Relaxed structures: Sr6AsP2At3

The As and P atoms of Sr6AsP2At3 were arranged in different patterns on the sites that they share. All patterns used one cell of 24 atoms with 6 of these sites, and the atoms and the lattice relaxed.

Sr6AsP2At3 (C2/m), C2/m order with 67% unlike pairs, relaxed in HSE06 (VASP):
{"group": "C2/m", "cell": {"a": 7.935, "b": 13.743, "c": 8.449, "beta": 108.24}, "sites": [["As", "2a", 0, 0, 0], ["At", "2d", 0, 0.5, 0.5], ["At", "4h", 0, 0.1661, 0.5], ["P", "4g", 0, 0.3333, 0], ["Sr", "4i", 0.2249, 0.5, 0.1893], ["Sr", "8j", 0.2323, 0.1691, 0.1895]]}

Sr6AsP2At3 (C2/m), C2/m order with 67% unlike pairs, relaxed in PBEsol (VASP):
{"group": "C2/m", "cell": {"a": 7.837, "b": 13.573, "c": 8.325, "beta": 108.29}, "sites": [["As", "2a", 0, 0, 0], ["At", "2d", 0, 0.5, 0.5], ["At", "4h", 0, 0.1657, 0.5], ["P", "4g", 0, 0.3333, 0], ["Sr", "4i", 0.2255, 0.5, 0.1917], ["Sr", "8j", 0.2332, 0.1692, 0.1921]]}

Sr6AsP2At3 (C2/m), C2/m order with 67% unlike pairs, relaxed in r2SCAN (VASP):
{"group": "C2/m", "cell": {"a": 7.947, "b": 13.764, "c": 8.445, "beta": 108.28}, "sites": [["As", "2a", 0, 0, 0], ["At", "2d", 0, 0.5, 0.5], ["At", "4h", 0, 0.1661, 0.5], ["P", "4g", 0, 0.3333, 0], ["Sr", "4i", 0.2253, 0.5, 0.19], ["Sr", "8j", 0.2324, 0.169, 0.1902]]}

Sr6AsP2At3 (C2/c), relaxed in PBEsol (VASP):
{"group": "C2/c", "cell": {"a": 7.835, "b": 13.571, "c": 16.028, "beta": 99.38}, "sites": [["As", "4e", 0, 0.0834, 0.75], ["At", "4c", 0.25, 0.25, 0], ["At", "8f", 0.2484, 0.0828, 0.5], ["P", "4e", 0, 0.2501, 0.25], ["P", "4e", 0, 0.4167, 0.75], ["Sr", "8f", 0.1296, 0.4167, 0.1539], ["Sr", "8f", 0.1371, 0.2525, 0.6539], ["Sr", "8f", 0.1372, 0.0858, 0.1542]]}

Sr6AsP2At3 (C2/c), relaxed in r2SCAN (VASP):
{"group": "C2/c", "cell": {"a": 7.947, "b": 13.764, "c": 16.255, "beta": 99.38}, "sites": [["As", "4e", 0, 0.0834, 0.75], ["At", "4c", 0.25, 0.25, 0], ["At", "8f", 0.2491, 0.083, 0.5], ["P", "4e", 0, 0.25, 0.25], ["P", "4e", 0, 0.4167, 0.75], ["Sr", "8f", 0.1303, 0.4167, 0.1549], ["Sr", "8f", 0.1373, 0.2523, 0.6549], ["Sr", "8f", 0.1373, 0.0857, 0.155]]}

Sr6AsP2At3 (C2/m), C2/m order with 33% unlike pairs, relaxed in HSE06 (VASP):
{"group": "C2/m", "cell": {"a": 7.935, "b": 13.743, "c": 16.264, "beta": 99.36}, "sites": [["As", "4g", 0, 0.3333, 0], ["At", "4i", 0.2499, 0.5, 0.2513], ["At", "8j", 0.2493, 0.3331, 0.7487], ["P", "2a", 0, 0, 0], ["P", "2d", 0, 0.5, 0.5], ["P", "4h", 0, 0.1667, 0.5], ["Sr", "4i", 0.1355, 0, 0.4065], ["Sr", "4i", 0.1396, 0.5, 0.904], ["Sr", "8j", 0.1322, 0.1642, 0.904], ["Sr", "8j", 0.1355, 0.3333, 0.4066]]}

Sr6AsP2At3 (C2/m), C2/m order with 33% unlike pairs, relaxed in PBEsol (VASP):
{"group": "C2/m", "cell": {"a": 7.835, "b": 13.571, "c": 16.026, "beta": 99.38}, "sites": [["As", "4g", 0, 0.3333, 0], ["At", "4i", 0.2493, 0.5, 0.2513], ["At", "8j", 0.249, 0.3328, 0.7487], ["P", "2a", 0, 0, 0], ["P", "2d", 0, 0.5, 0.5], ["P", "4h", 0, 0.1666, 0.5], ["Sr", "4i", 0.135, 0, 0.4052], ["Sr", "4i", 0.1393, 0.5, 0.9026], ["Sr", "8j", 0.1316, 0.1641, 0.9026], ["Sr", "8j", 0.1351, 0.3333, 0.4054]]}

Sr6AsP2At3 (C2/m), C2/m order with 33% unlike pairs, relaxed in r2SCAN (VASP):
{"group": "C2/m", "cell": {"a": 7.947, "b": 13.764, "c": 16.255, "beta": 99.38}, "sites": [["As", "4g", 0, 0.3333, 0], ["At", "4i", 0.2499, 0.5, 0.2512], ["At", "8j", 0.2493, 0.3331, 0.7488], ["P", "2a", 0, 0, 0], ["P", "2d", 0, 0.5, 0.5], ["P", "4h", 0, 0.1667, 0.5], ["Sr", "4i", 0.1353, 0, 0.4061], ["Sr", "4i", 0.1392, 0.5, 0.9037], ["Sr", "8j", 0.1322, 0.1643, 0.9037], ["Sr", "8j", 0.1354, 0.3333, 0.4062]]}
